Relaxed structures: P4/nmm BiOCl(001) on Fm-3m AgBr(100)

1 cell of BiOCl(001) on 1 of AgBr(100), with [010] along [011]; the film is strained by +4.3% and +4.3% in the plane and −5.9% along its normal. The learned potential PET-MAD placed the film on the substrate, for up to three pairs of terminations. DFT then relaxed up to 6 Å on each side of the interface, with the rest of the substrate held and the rest of the film rigid, and the same atoms of each slab alone.

The interface (8 Ag, 6 Bi, 8 Br, 6 Cl and 6 O atoms), relaxed in r2SCAN+rVV10:
34
Lattice="4.0586 0 0 0 4.0586 0 0 0 56" pbc="T T F"
Br 4.055 0.018 7.157
Ag 2.028 2.046 7.455
Ag 0.006 0.01 10.015
Br 2.035 2.041 10.23
Br 0 0 13.047
Ag 2.029 2.029 13.047
Ag 0 0 15.917
Br 2.029 2.029 15.917
Br 0 0 18.787
Ag 2.029 2.029 18.787
Ag 0 0 21.657
Br 2.029 2.029 21.657
Br 0.01 4.028 24.51
Ag 2.039 2 24.588
Ag 0.026 3.967 27.293
Br 2.055 1.942 27.493
Cl 0.036 3.96 30.037
Bi 2.067 1.925 31.269
O 0.038 1.926 32.459
O 2.067 3.956 32.459
Bi 0.037 3.955 33.637
Cl 2.069 1.925 34.92
Cl 0.04 3.955 36.936
Bi 2.069 1.923 38.203
O 0.04 1.924 39.389
O 2.07 3.951 39.389
Bi 0.039 3.952 40.575
Cl 2.069 1.925 41.841
Cl 0.04 3.955 43.856
Bi 2.046 1.92 45.149
O 0.028 1.927 46.326
O 2.059 3.95 46.326
Bi 0.003 3.937 47.509
Cl 2.081 1.946 48.817

The strained slab of P4/nmm BiOCl(001) alone (6 Bi, 6 Cl and 6 O atoms), relaxed in r2SCAN+rVV10:
18
Lattice="4.0586 0 0 0 4.0586 0 0 0 32" pbc="T T F"
Cl 0.089 4.022 6.561
Bi 2.001 1.756 7.89
O 0.035 1.863 9.08
O 2.058 3.906 9.081
Bi 0.002 3.848 10.26
Cl 2.086 1.909 11.543
Cl 0.057 3.938 13.558
Bi 2.086 1.906 14.825
O 0.057 1.907 16.012
O 2.087 3.935 16.011
Bi 0.057 3.935 17.198
Cl 2.086 1.909 18.463
Cl 0.057 3.938 20.479
Bi 2.063 1.903 21.771
O 0.045 1.91 22.949
O 2.076 3.933 22.948
Bi 0.021 3.92 24.131
Cl 2.098 1.93 25.439
